Relaxed structures from a DFT study of these cases:
- a 2-atom Sn cluster on α-cristobalite SiO2(101) with 4.9 single silanols per nm²
- a single Sn adatom on α-cristobalite SiO2(101) with 4.9 single silanols per nm²
- a 3-atom Sn cluster on α-cristobalite SiO2(101) with 4.9 single silanols per nm²
- a 4-atom Sn cluster on α-cristobalite SiO2(101) with 4.9 single silanols per nm²
- a 5-atom Sn cluster on α-cristobalite SiO2(101) with 4.9 single silanols per nm²
- a 6-atom Sn cluster on α-cristobalite SiO2(101) with 4.9 single silanols per nm²

They can include metastable forms and reference structures, such as a clean host or a free molecule. Learned potentials proposed many of the starting structures, and made any amorphous part.

A slab (H16O64Si32Sn3), relaxed in r2SCAN+rVV10 with the first 40 atoms held:
115
Lattice="12.8567 0 0 -2.0524 12.6918 0 0 0 26.8" pbc="T T F"
H 7.08 2.814 2
H 3.353 5.987 2
H -0.375 9.16 2
H 8.755 12.333 2
H 1.73 0.184 2.474
H 10.859 3.357 2.474
H 7.132 6.53 2.474
H 3.405 9.703 2.474
O 5.86 1.102 3.332
O 2.133 4.275 3.332
O 11.262 7.448 3.332
O 7.535 10.621 3.332
Si 6.589 2.542 3.355
Si 2.862 5.715 3.355
Si -0.866 8.888 3.355
Si 8.264 12.061 3.355
Si 2.254 0.294 3.843
O 9.267 0.518 3.774
Si 11.383 3.467 3.843
O 5.539 3.691 3.774
Si 7.656 6.64 3.843
O 1.812 6.864 3.774
Si 3.929 9.813 3.843
O 10.941 10.037 3.774
O 0 2.816 3.898
O 9.129 5.989 3.898
O 5.402 9.162 3.898
O 1.675 12.335 3.898
Si 5.232 0.017 4.345
O 2.383 1.84 4.29
Si 1.505 3.19 4.345
O 11.512 5.013 4.29
Si 10.634 6.363 4.345
O 7.785 8.186 4.29
Si 6.907 9.536 4.345
O 4.058 11.359 4.29
O 7.806 2.578 4.414
O 4.078 5.75 4.414
O 0.351 8.923 4.414
O 9.48 12.096 4.414
Si 9.101 1.718 4.851
O 10.409 2.668 4.866
Si 5.38 4.894 4.852
O 6.681 5.85 4.864
Si 1.646 8.066 4.851
O 2.955 9.014 4.866
Si 10.781 11.238 4.851
O -0.775 12.197 4.864
O 5.273 0.665 5.82
O 1.52 3.8 5.843
O 10.656 7.017 5.815
O 6.951 10.147 5.837
O 8.869 1.142 6.341
O 1.407 7.503 6.346
O 10.605 10.662 6.349
O 5.204 4.33 6.356
O 9.306 5.285 7.238
O 1.835 11.618 7.202
Si 4.634 0.361 7.263
O 0.103 2.161 7.328
Si 0.906 3.565 7.317
Si 10.029 6.735 7.27
O 5.537 8.481 7.296
Si 6.332 9.891 7.302
O 3.579 1.528 7.633
O 8.976 7.901 7.642
O 5.306 11.093 7.634
O -0.089 4.777 7.686
Si 9.402 1.307 7.86
Si 5.718 4.509 7.882
Si 1.96 7.669 7.857
Si -1.75 10.848 7.877
O 10.867 0.642 7.994
O 3.425 7.004 7.961
O 7.2 3.914 8.082
O -0.265 10.251 8.085
O 9.556 2.861 8.271
O 5.79 6.058 8.332
O 2.109 9.223 8.281
Si 1.281 10.607 8.349
O -1.653 12.408 8.292
O 5.797 0.392 8.383
Si 12.379 1.069 8.367
O 2.106 3.556 8.408
Si 8.749 4.257 8.367
O 11.217 6.788 8.359
Si 4.932 7.426 8.36
O 7.495 9.902 8.422
Si 3.425 2.689 8.747
O 8.381 0.531 8.849
O 4.7 3.669 8.816
Si -0.343 5.934 8.794
Si 8.82 9.038 8.795
O 10.079 10.052 8.827
Si 5.06 12.222 8.766
O 0.957 6.897 8.865
O 12.503 1.759 9.837
O 8.928 4.941 9.833
O 5.025 8.164 9.811
O 1.476 11.338 9.798
H 3.195 1.02 10.218
O 3.249 1.985 10.218
H 9.828 4.975 10.186
O -0.756 5.316 10.234
H 2.375 11.318 10.155
O 4.701 11.514 10.188
H 8.466 7.435 10.305
O 8.69 8.369 10.258
H 5.084 10.644 10.349
H 12.22 1.254 10.603
H 4.728 7.632 10.561
H -0.089 4.858 10.767
Sn 3.098 5.42 11.683
Sn 1.853 2.713 12.447
Sn 1.105 5.155 13.535

A slab (H16O64Si32Sn3), relaxed in r2SCAN+rVV10 with the first 40 atoms held:
115
Lattice="12.8567 0 0 -2.0524 12.6918 0 0 0 26.8" pbc="T T F"
H 7.08 2.814 2
H 3.353 5.987 2
H -0.375 9.16 2
H 8.755 12.333 2
H 1.73 0.184 2.474
H 10.859 3.357 2.474
H 7.132 6.53 2.474
H 3.405 9.703 2.474
O 5.86 1.102 3.332
O 2.133 4.275 3.332
O 11.262 7.448 3.332
O 7.535 10.621 3.332
Si 6.589 2.542 3.355
Si 2.862 5.715 3.355
Si -0.866 8.888 3.355
Si 8.264 12.061 3.355
Si 2.254 0.294 3.843
O 9.267 0.518 3.774
Si 11.383 3.467 3.843
O 5.539 3.691 3.774
Si 7.656 6.64 3.843
O 1.812 6.864 3.774
Si 3.929 9.813 3.843
O 10.941 10.037 3.774
O 0 2.816 3.898
O 9.129 5.989 3.898
O 5.402 9.162 3.898
O 1.675 12.335 3.898
Si 5.232 0.017 4.345
O 2.383 1.84 4.29
Si 1.505 3.19 4.345
O 11.512 5.013 4.29
Si 10.634 6.363 4.345
O 7.785 8.186 4.29
Si 6.907 9.536 4.345
O 4.058 11.359 4.29
O 7.806 2.578 4.414
O 4.078 5.75 4.414
O 0.351 8.923 4.414
O 9.48 12.096 4.414
Si 9.109 1.723 4.846
O 10.41 2.678 4.864
Si 5.378 4.892 4.852
O 6.68 5.848 4.863
Si 1.649 8.063 4.85
O 2.951 9.021 4.866
Si 10.777 11.236 4.85
O -0.774 12.189 4.866
O 5.231 0.636 5.838
O 1.533 3.831 5.825
O 10.671 7.014 5.819
O 6.914 10.179 5.827
O 8.944 1.151 6.348
O 5.196 4.311 6.348
O 1.451 7.471 6.339
O 10.559 10.649 6.339
O 9.223 5.343 7.217
Si 4.605 0.419 7.309
O 0.151 2.133 7.262
Si 0.894 3.572 7.279
Si 10.01 6.757 7.263
O 5.492 8.52 7.272
Si 6.28 9.931 7.287
O 1.765 11.696 7.34
O -0.148 4.756 7.627
O 8.99 7.958 7.607
O 3.611 1.637 7.668
O 5.262 11.135 7.653
Si 9.468 1.38 7.862
Si 5.71 4.53 7.87
Si 1.957 7.659 7.865
Si 11.077 10.823 7.862
O -0.314 10.165 8.034
O 10.926 0.744 8.107
O 7.178 3.898 8.086
O 3.431 7.039 8.069
O 9.581 2.941 8.247
O 5.839 6.097 8.232
O 2.073 9.224 8.251
O -1.619 12.382 8.25
O 5.803 0.434 8.397
Si 12.479 1.081 8.381
O 2.059 3.616 8.399
Si 8.716 4.301 8.355
O 11.175 6.766 8.384
Si 4.962 7.446 8.373
O 7.46 9.955 8.389
Si 1.21 10.582 8.369
O 8.417 0.604 8.816
Si 3.39 2.786 8.796
O 4.671 3.771 8.847
Si -0.369 5.899 8.757
O 0.916 6.881 8.829
Si 8.763 9.073 8.762
O 10.046 10.058 8.845
Si 5.092 12.306 8.753
O 8.906 5.005 9.812
O -0.17 1.719 9.864
O 5.078 8.079 9.862
O 1.401 11.233 9.851
H 0.724 1.675 10.228
O -0.719 5.227 10.196
H 5.965 8.2 10.222
O 8.422 8.351 10.177
O 3.052 2.154 10.25
H 9.747 4.843 10.257
H 8.737 7.449 10.304
O 5.013 11.725 10.276
H -0.229 4.445 10.466
H 4.286 11.138 10.504
H 1.015 10.776 10.6
H 3.794 1.802 10.769
Sn 9.324 0.211 11.837
Sn 6.386 1.745 11.929
Sn 8.635 2.49 13.146

A slab (H16O64Si32Sn3), relaxed in PBEsol with the first 40 atoms held:
115
Lattice="12.8567 0 0 -2.0524 12.6918 0 0 0 26.8" pbc="T T F"
H 7.08 2.814 2
H 3.353 5.987 2
H -0.375 9.16 2
H 8.755 12.333 2
H 1.73 0.184 2.474
H 10.859 3.357 2.474
H 7.132 6.53 2.474
H 3.405 9.703 2.474
O 5.86 1.102 3.332
O 2.133 4.275 3.332
O 11.262 7.448 3.332
O 7.535 10.621 3.332
Si 6.589 2.542 3.355
Si 2.862 5.715 3.355
Si -0.866 8.888 3.355
Si 8.264 12.061 3.355
Si 2.254 0.294 3.843
O 9.267 0.518 3.774
Si 11.383 3.467 3.843
O 5.539 3.691 3.774
Si 7.656 6.64 3.843
O 1.812 6.864 3.774
Si 3.929 9.813 3.843
O 10.941 10.037 3.774
O 0 2.816 3.898
O 9.129 5.989 3.898
O 5.402 9.162 3.898
O 1.675 12.335 3.898
Si 5.232 0.017 4.345
O 2.383 1.84 4.29
Si 1.505 3.19 4.345
O 11.512 5.013 4.29
Si 10.634 6.363 4.345
O 7.785 8.186 4.29
Si 6.907 9.536 4.345
O 4.058 11.359 4.29
O 7.806 2.578 4.414
O 4.078 5.75 4.414
O 0.351 8.923 4.414
O 9.48 12.096 4.414
Si 9.108 1.72 4.86
O 10.414 2.676 4.884
Si 5.378 4.893 4.86
O 6.689 5.844 4.881
Si 1.657 8.064 4.863
O 2.958 9.028 4.878
Si 10.781 11.235 4.869
O -0.77 12.193 4.88
O 5.244 0.641 5.847
O 1.505 3.818 5.841
O 6.958 10.197 5.822
O 10.665 6.965 5.851
O 8.908 1.154 6.372
O 5.149 4.338 6.366
O 1.504 7.478 6.367
O 10.578 10.658 6.373
O 5.545 8.475 7.214
Si 4.589 0.422 7.315
O 0.082 2.17 7.331
Si 0.87 3.593 7.314
Si 10.048 6.746 7.33
Si 6.303 9.908 7.267
O 1.711 11.72 7.315
O 9.236 5.34 7.374
O 9.021 7.965 7.637
O 5.245 11.092 7.612
O 3.627 1.667 7.682
O -0.141 4.81 7.668
Si 9.413 1.348 7.903
Si 5.688 4.529 7.886
Si 2.003 7.721 7.899
Si 11.081 10.852 7.912
O 7.141 3.829 8.038
O 10.874 0.704 8.144
O -0.313 10.198 8.13
O 3.479 7.104 8.169
O 2.13 9.298 8.241
O 5.873 6.088 8.297
O -1.638 12.419 8.294
O 5.776 0.393 8.435
Si 12.42 1.097 8.442
O 9.521 2.896 8.359
O 2.051 3.623 8.422
Si 8.652 4.267 8.44
Si 5.034 7.473 8.399
O 7.456 9.966 8.407
Si 1.219 10.628 8.425
O 11.211 6.788 8.457
Si 3.379 2.796 8.832
Si -0.298 5.945 8.834
Si 8.768 9.084 8.786
Si 5.044 12.211 8.762
O 8.37 0.535 8.869
O 4.66 3.797 8.901
O 0.958 6.966 8.872
O 10.036 10.087 8.899
O 5.299 8.207 9.842
O 12.541 1.711 9.949
O 8.77 4.955 9.918
O 1.356 11.213 9.936
H 6.236 8.173 10.14
O 8.354 8.362 10.2
O 4.82 11.516 10.232
H 0.587 1.805 10.31
O 3.043 2.162 10.291
O -0.39 5.308 10.322
H 5.043 10.565 10.293
H 2.256 11.317 10.29
H 11.897 4.532 10.445
H 8.761 7.495 10.382
H 8.521 4.371 10.673
H 3.815 1.889 10.839
Sn 9.342 0.486 11.679
Sn 6.335 1.998 11.82
Sn 8.587 2.711 13.045

A slab (H16O64Si32Sn3), relaxed in rev-vdW-DF2 with the first 40 atoms held:
115
Lattice="12.8567 0 0 -2.0524 12.6918 0 0 0 26.8" pbc="T T F"
H 7.08 2.814 2
H 3.353 5.987 2
H -0.375 9.16 2
H 8.755 12.333 2
H 1.73 0.184 2.474
H 10.859 3.357 2.474
H 7.132 6.53 2.474
H 3.405 9.703 2.474
O 5.86 1.102 3.332
O 2.133 4.275 3.332
O 11.262 7.448 3.332
O 7.535 10.621 3.332
Si 6.589 2.542 3.355
Si 2.862 5.715 3.355
Si -0.866 8.888 3.355
Si 8.264 12.061 3.355
Si 2.254 0.294 3.843
O 9.267 0.518 3.774
Si 11.383 3.467 3.843
O 5.539 3.691 3.774
Si 7.656 6.64 3.843
O 1.812 6.864 3.774
Si 3.929 9.813 3.843
O 10.941 10.037 3.774
O 0 2.816 3.898
O 9.129 5.989 3.898
O 5.402 9.162 3.898
O 1.675 12.335 3.898
Si 5.232 0.017 4.345
O 2.383 1.84 4.29
Si 1.505 3.19 4.345
O 11.512 5.013 4.29
Si 10.634 6.363 4.345
O 7.785 8.186 4.29
Si 6.907 9.536 4.345
O 4.058 11.359 4.29
O 7.806 2.578 4.414
O 4.078 5.75 4.414
O 0.351 8.923 4.414
O 9.48 12.096 4.414
Si 9.106 1.717 4.865
O 10.416 2.675 4.894
Si 5.377 4.89 4.867
O 6.69 5.845 4.891
Si 1.654 8.061 4.87
O 2.961 9.025 4.889
Si 10.779 11.232 4.873
O -0.767 12.193 4.891
O 5.246 0.654 5.845
O 1.511 3.829 5.841
O 10.667 6.986 5.847
O 6.956 10.195 5.829
O 8.892 1.127 6.367
O 5.149 4.312 6.368
O 1.479 7.464 6.37
O 10.565 10.641 6.372
O 5.558 8.456 7.227
Si 4.596 0.414 7.314
O 0.107 2.149 7.32
Si 0.875 3.588 7.314
O 9.254 5.319 7.339
Si 10.043 6.745 7.323
Si 6.302 9.901 7.277
O 1.753 11.686 7.308
O 5.23 11.075 7.626
O 3.598 1.635 7.688
O -0.159 4.788 7.674
O 9 7.95 7.651
Si 9.431 1.31 7.891
Si 5.711 4.49 7.885
Si 2.01 7.681 7.9
Si 11.102 10.825 7.904
O 7.171 3.789 8.022
O 10.896 0.649 8.09
O 3.487 7.037 8.119
O -0.288 10.156 8.08
O 9.568 2.866 8.33
O 5.901 6.053 8.295
O 2.161 9.258 8.258
O -1.594 12.396 8.288
O 5.786 0.412 8.436
Si 12.435 1.063 8.418
O 2.058 3.626 8.427
Si 8.688 4.235 8.409
Si 5.035 7.427 8.388
O 7.457 9.964 8.422
Si 1.24 10.591 8.409
O 11.208 6.789 8.455
Si 3.378 2.778 8.837
Si -0.312 5.929 8.842
Si 8.772 9.08 8.803
Si 5.043 12.21 8.773
O 8.391 0.51 8.873
O 4.684 3.751 8.903
O 0.967 6.931 8.885
O 10.059 10.068 8.901
O 12.511 1.678 9.933
O 8.821 4.931 9.887
O 5.242 8.145 9.853
O 1.33 11.194 9.922
H 6.152 8.09 10.211
O 8.381 8.374 10.233
O 4.794 11.521 10.246
H 0.54 1.774 10.332
O 3.039 2.145 10.301
O -0.427 5.286 10.331
H 5.015 10.573 10.327
H 2.213 11.28 10.321
H 11.818 4.544 10.458
H 8.847 7.55 10.463
H 8.598 4.356 10.653
H 3.79 1.833 10.844
Sn 9.571 0.373 11.73
Sn 6.56 1.996 11.886
Sn 8.89 2.67 13.059

A slab (H16O64Si32Sn3), relaxed in PBEsol with the first 40 atoms held:
115
Lattice="12.8567 0 0 -2.0524 12.6918 0 0 0 26.8" pbc="T T F"
H 7.08 2.814 2
H 3.353 5.987 2
H -0.375 9.16 2
H 8.755 12.333 2
H 1.73 0.184 2.474
H 10.859 3.357 2.474
H 7.132 6.53 2.474
H 3.405 9.703 2.474
O 5.86 1.102 3.332
O 2.133 4.275 3.332
O 11.262 7.448 3.332
O 7.535 10.621 3.332
Si 6.589 2.542 3.355
Si 2.862 5.715 3.355
Si -0.866 8.888 3.355
Si 8.264 12.061 3.355
Si 2.254 0.294 3.843
O 9.267 0.518 3.774
Si 11.383 3.467 3.843
O 5.539 3.691 3.774
Si 7.656 6.64 3.843
O 1.812 6.864 3.774
Si 3.929 9.813 3.843
O 10.941 10.037 3.774
O 0 2.816 3.898
O 9.129 5.989 3.898
O 5.402 9.162 3.898
O 1.675 12.335 3.898
Si 5.232 0.017 4.345
O 2.383 1.84 4.29
Si 1.505 3.19 4.345
O 11.512 5.013 4.29
Si 10.634 6.363 4.345
O 7.785 8.186 4.29
Si 6.907 9.536 4.345
O 4.058 11.359 4.29
O 7.806 2.578 4.414
O 4.078 5.75 4.414
O 0.351 8.923 4.414
O 9.48 12.096 4.414
Si 9.111 1.721 4.867
O 10.416 2.678 4.88
Si 5.38 4.89 4.867
O 6.684 5.851 4.878
Si 1.651 8.061 4.865
O 2.956 9.023 4.882
Si 10.782 11.237 4.867
O -0.766 12.192 4.882
O 5.212 0.643 5.843
O 1.538 3.851 5.82
O 10.675 7.021 5.822
O 6.901 10.169 5.842
O 8.953 1.172 6.391
O 5.209 4.307 6.373
O 1.447 7.47 6.363
O 10.583 10.678 6.38
O 0.138 2.141 7.248
O 9.18 5.369 7.221
Si 4.581 0.451 7.322
Si 0.872 3.592 7.266
Si 9.986 6.78 7.262
O 5.416 8.567 7.326
Si 6.251 9.958 7.312
O 1.761 11.711 7.395
O -0.195 4.772 7.585
O 8.971 7.999 7.579
O 3.57 1.667 7.669
O 5.268 11.207 7.659
Si 9.452 1.421 7.924
Si 5.685 4.554 7.913
Si 1.921 7.656 7.909
Si 11.057 10.865 7.927
O 10.916 0.802 8.213
O 7.156 3.937 8.2
O 5.816 6.13 8.25
O 3.393 7.036 8.156
O -0.332 10.217 8.165
O 9.563 2.989 8.303
O 2.041 9.224 8.295
O -1.645 12.424 8.338
O 5.791 0.522 8.402
Si 12.48 1.147 8.438
O 2.031 3.68 8.394
Si 8.701 4.359 8.41
O 11.142 6.792 8.404
Si 4.927 7.474 8.438
O 7.428 9.97 8.428
Si 1.214 10.606 8.448
Si 3.341 2.813 8.812
Si -0.417 5.881 8.755
Si 8.737 9.076 8.778
Si 5.066 12.367 8.774
O 8.404 0.645 8.899
O 4.636 3.791 8.89
O 0.87 6.867 8.869
O 10.011 10.082 8.892
O -0.099 1.868 9.881
O 8.964 5.093 9.853
O 5.08 8.069 9.943
O 1.516 11.241 9.931
H 0.84 1.86 10.177
O 2.916 2.177 10.248
H 9.897 5.05 10.157
O -0.812 5.135 10.16
H 8.655 7.354 10.221
O 8.403 8.298 10.174
H -0.465 4.231 10.286
H 5.993 8.216 10.259
O 4.845 11.733 10.281
H 3.953 11.368 10.437
H 1.083 10.83 10.694
H 3.61 1.751 10.82
Sn 6.308 12.293 12.424
Sn 5.446 1.061 12.487
Sn 7.12 0.847 14.53

A slab (H16O64Si32Sn3), relaxed in rev-vdW-DF2 with the first 40 atoms held:
115
Lattice="12.8567 0 0 -2.0524 12.6918 0 0 0 26.8" pbc="T T F"
H 7.08 2.814 2
H 3.353 5.987 2
H -0.375 9.16 2
H 8.755 12.333 2
H 1.73 0.184 2.474
H 10.859 3.357 2.474
H 7.132 6.53 2.474
H 3.405 9.703 2.474
O 5.86 1.102 3.332
O 2.133 4.275 3.332
O 11.262 7.448 3.332
O 7.535 10.621 3.332
Si 6.589 2.542 3.355
Si 2.862 5.715 3.355
Si -0.866 8.888 3.355
Si 8.264 12.061 3.355
Si 2.254 0.294 3.843
O 9.267 0.518 3.774
Si 11.383 3.467 3.843
O 5.539 3.691 3.774
Si 7.656 6.64 3.843
O 1.812 6.864 3.774
Si 3.929 9.813 3.843
O 10.941 10.037 3.774
O 0 2.816 3.898
O 9.129 5.989 3.898
O 5.402 9.162 3.898
O 1.675 12.335 3.898
Si 5.232 0.017 4.345
O 2.383 1.84 4.29
Si 1.505 3.19 4.345
O 11.512 5.013 4.29
Si 10.634 6.363 4.345
O 7.785 8.186 4.29
Si 6.907 9.536 4.345
O 4.058 11.359 4.29
O 7.806 2.578 4.414
O 4.078 5.75 4.414
O 0.351 8.923 4.414
O 9.48 12.096 4.414
Si 9.11 1.719 4.867
O 10.418 2.678 4.891
Si 5.379 4.889 4.871
O 6.688 5.849 4.889
Si 1.65 8.059 4.87
O 2.959 9.022 4.892
Si 10.778 11.232 4.87
O -0.766 12.19 4.893
O 1.535 3.838 5.834
O 10.675 7.02 5.829
O 6.914 10.185 5.838
O 5.23 0.64 5.85
O 8.935 1.143 6.378
O 5.185 4.299 6.374
O 1.442 7.458 6.366
O 10.549 10.64 6.367
O 9.233 5.322 7.234
Si 4.602 0.417 7.33
O 0.162 2.111 7.28
Si 0.89 3.568 7.295
Si 10.007 6.754 7.278
O 5.497 8.502 7.297
Si 6.274 9.931 7.307
O 1.773 11.676 7.364
O -0.178 4.744 7.641
O 8.964 7.95 7.619
O 3.583 1.628 7.689
O 5.236 11.133 7.672
Si 9.476 1.359 7.901
Si 5.719 4.507 7.904
Si 1.965 7.633 7.901
Si 11.085 10.8 7.898
O 10.938 0.7 8.134
O 7.19 3.851 8.108
O 3.441 6.991 8.094
O -0.304 10.118 8.057
O 9.617 2.925 8.303
O 5.876 6.079 8.279
O 2.106 9.203 8.303
O -1.585 12.362 8.304
O 5.798 0.457 8.435
Si 12.493 1.063 8.421
O 2.054 3.639 8.429
Si 8.727 4.284 8.393
O 11.171 6.784 8.417
Si 4.973 7.426 8.414
O 7.458 9.976 8.422
Si 1.22 10.561 8.409
Si 3.376 2.78 8.834
Si -0.383 5.884 8.792
Si 8.749 9.06 8.797
Si 5.081 12.298 8.797
O 8.424 0.587 8.874
O 4.68 3.75 8.9
O 0.922 6.856 8.881
O 10.053 10.035 8.898
O -0.163 1.721 9.909
O 8.899 5.007 9.856
O 5.077 8.065 9.913
O 1.4 11.223 9.901
O -0.757 5.196 10.232
O 8.383 8.322 10.212
H 0.743 1.677 10.272
O 3.01 2.145 10.294
H 9.761 4.869 10.294
H 8.674 7.397 10.316
H 5.975 8.186 10.276
O 4.979 11.698 10.323
H -0.3 4.373 10.474
H 4.239 11.102 10.525
H 1.006 10.755 10.654
H 3.75 1.785 10.834
Sn 9.292 0.196 11.993
Sn 6.288 1.722 12.066
Sn 8.555 2.498 13.285

A slab (H16O64Si32Sn4), relaxed in r2SCAN+rVV10 with the first 40 atoms held:
116
Lattice="12.8567 0 0 -2.0524 12.6918 0 0 0 26.8" pbc="T T F"
H 7.08 2.814 2
H 3.353 5.987 2
H -0.375 9.16 2
H 8.755 12.333 2
H 1.73 0.184 2.474
H 10.859 3.357 2.474
H 7.132 6.53 2.474
H 3.405 9.703 2.474
O 5.86 1.102 3.332
O 2.133 4.275 3.332
O 11.262 7.448 3.332
O 7.535 10.621 3.332
Si 6.589 2.542 3.355
Si 2.862 5.715 3.355
Si -0.866 8.888 3.355
Si 8.264 12.061 3.355
Si 2.254 0.294 3.843
O 9.267 0.518 3.774
Si 11.383 3.467 3.843
O 5.539 3.691 3.774
Si 7.656 6.64 3.843
O 1.812 6.864 3.774
Si 3.929 9.813 3.843
O 10.941 10.037 3.774
O 0 2.816 3.898
O 9.129 5.989 3.898
O 5.402 9.162 3.898
O 1.675 12.335 3.898
Si 5.232 0.017 4.345
O 2.383 1.84 4.29
Si 1.505 3.19 4.345
O 11.512 5.013 4.29
Si 10.634 6.363 4.345
O 7.785 8.186 4.29
Si 6.907 9.536 4.345
O 4.058 11.359 4.29
O 7.806 2.578 4.414
O 4.078 5.75 4.414
O 0.351 8.923 4.414
O 9.48 12.096 4.414
Si 9.101 1.718 4.853
O 10.408 2.67 4.866
Si 5.379 4.894 4.852
O 6.681 5.848 4.867
Si 1.647 8.066 4.852
O 2.955 9.015 4.867
Si 10.78 11.239 4.851
O -0.773 12.195 4.864
O 5.303 0.66 5.818
O 10.644 7.016 5.816
O 6.944 10.155 5.835
O 1.52 3.793 5.851
O 8.872 1.143 6.344
O 10.597 10.668 6.349
O 5.187 4.33 6.356
O 1.417 7.514 6.355
Si 4.636 0.35 7.242
O 9.267 5.301 7.244
O 1.824 11.614 7.176
O 0.06 2.147 7.289
Si 0.879 3.54 7.313
Si 10.01 6.742 7.27
O 5.529 8.481 7.276
Si 6.32 9.896 7.298
O 3.576 1.53 7.563
O 8.971 7.918 7.643
O 5.289 11.095 7.636
O -0.089 4.768 7.702
Si 9.39 1.318 7.869
Si 5.694 4.505 7.883
Si 1.954 7.683 7.872
Si 11.096 10.863 7.878
O 10.853 0.659 8.023
O 3.42 7.028 8.004
O 7.171 3.904 8.088
O -0.276 10.257 8.079
O 9.538 2.876 8.268
O 5.768 6.052 8.339
O 11.206 6.784 8.349
O 2.095 9.237 8.306
Si 1.266 10.622 8.338
O -1.641 12.425 8.282
O 5.768 0.383 8.392
Si 12.368 1.073 8.379
O 2.058 3.478 8.435
Si 8.72 4.264 8.372
Si 4.941 7.442 8.367
O 7.482 9.911 8.418
Si 3.411 2.651 8.711
O 8.354 0.547 8.844
O 4.66 3.662 8.813
Si -0.357 5.935 8.796
Si 8.81 9.055 8.797
O 10.068 10.072 8.829
Si 5.045 12.224 8.771
O 0.943 6.904 8.867
O 8.884 4.949 9.837
O 5.091 8.199 9.799
O 1.463 11.402 9.767
O 12.422 1.714 9.867
H 3.316 0.844 10.038
O 3.284 1.814 10.138
H 9.772 4.957 10.22
O -0.783 5.344 10.242
H 2.327 11.288 10.188
O 4.69 11.524 10.194
H 8.438 7.459 10.316
O 8.684 8.387 10.26
H 0.355 1.62 10.404
H 5.12 10.684 10.39
H 4.94 7.659 10.59
H -0.136 4.911 10.815
Sn 4.493 5.169 11.928
Sn 2.245 6.883 12.04
Sn 4.053 2.381 12.444
Sn 1.838 4.186 12.636

A slab (H16O64Si32Sn4), relaxed in r2SCAN+rVV10 with the first 40 atoms held:
116
Lattice="12.8567 0 0 -2.0524 12.6918 0 0 0 26.8" pbc="T T F"
H 7.08 2.814 2
H 3.353 5.987 2
H -0.375 9.16 2
H 8.755 12.333 2
H 1.73 0.184 2.474
H 10.859 3.357 2.474
H 7.132 6.53 2.474
H 3.405 9.703 2.474
O 5.86 1.102 3.332
O 2.133 4.275 3.332
O 11.262 7.448 3.332
O 7.535 10.621 3.332
Si 6.589 2.542 3.355
Si 2.862 5.715 3.355
Si -0.866 8.888 3.355
Si 8.264 12.061 3.355
Si 2.254 0.294 3.843
O 9.267 0.518 3.774
Si 11.383 3.467 3.843
O 5.539 3.691 3.774
Si 7.656 6.64 3.843
O 1.812 6.864 3.774
Si 3.929 9.813 3.843
O 10.941 10.037 3.774
O 0 2.816 3.898
O 9.129 5.989 3.898
O 5.402 9.162 3.898
O 1.675 12.335 3.898
Si 5.232 0.017 4.345
O 2.383 1.84 4.29
Si 1.505 3.19 4.345
O 11.512 5.013 4.29
Si 10.634 6.363 4.345
O 7.785 8.186 4.29
Si 6.907 9.536 4.345
O 4.058 11.359 4.29
O 7.806 2.578 4.414
O 4.078 5.75 4.414
O 0.351 8.923 4.414
O 9.48 12.096 4.414
Si 10.774 11.236 4.848
Si 9.107 1.719 4.85
O 10.408 2.676 4.865
Si 5.379 4.894 4.856
O 6.681 5.848 4.864
Si 1.649 8.065 4.854
O 2.953 9.02 4.865
O -0.774 12.187 4.867
O 5.245 0.632 5.841
O 1.531 3.822 5.83
O 10.661 7.008 5.823
O 6.948 10.182 5.82
O 8.929 1.139 6.348
O 10.524 10.646 6.328
O 5.198 4.338 6.363
O 1.452 7.498 6.354
O 9.237 5.319 7.234
O 5.505 8.491 7.208
Si 4.598 0.395 7.301
O 0.126 2.129 7.258
Si 0.884 3.56 7.283
Si 10.006 6.744 7.269
Si 6.289 9.906 7.258
O 1.739 11.685 7.291
O -0.147 4.754 7.631
O 8.974 7.933 7.623
O 5.257 11.102 7.603
O 3.615 1.62 7.662
Si 11.063 10.815 7.843
Si 9.438 1.344 7.872
Si 5.694 4.538 7.895
Si 1.944 7.687 7.886
O -0.331 10.15 7.961
O 10.904 0.719 8.105
O 7.166 3.919 8.118
O 3.426 7.082 8.085
O -1.633 12.374 8.233
O 9.547 2.905 8.259
O 5.809 6.101 8.298
O 2.053 9.246 8.303
O 5.785 0.392 8.411
Si 12.457 1.067 8.373
O 2.048 3.594 8.406
Si 8.714 4.283 8.373
O 11.173 6.764 8.389
Si 4.963 7.473 8.355
O 7.439 9.93 8.393
Si 1.171 10.601 8.356
Si 5.075 12.25 8.721
O 8.383 0.559 8.82
Si 3.38 2.76 8.793
Si -0.369 5.898 8.759
O 0.916 6.878 8.836
Si 8.755 9.064 8.764
O 10.036 10.05 8.832
O 4.653 3.757 8.851
O 8.931 4.959 9.838
O 5.13 8.223 9.798
O 1.263 11.321 9.804
O -0.187 1.707 9.853
H 0.701 1.633 10.224
O 3.038 2.108 10.238
H 9.825 4.893 10.201
O -0.735 5.222 10.193
O 8.403 8.374 10.193
H 4.985 10.537 10.2
O 4.88 11.503 10.182
H 5.977 8.118 10.251
H 8.828 7.537 10.408
H -0.229 4.456 10.478
H 3.668 1.495 10.639
H 1.384 10.777 10.598
Sn 3.622 12.232 12.165
Sn 2.827 9.476 12.6
Sn 5.292 10.581 13.785
Sn 4.53 7.921 14.166
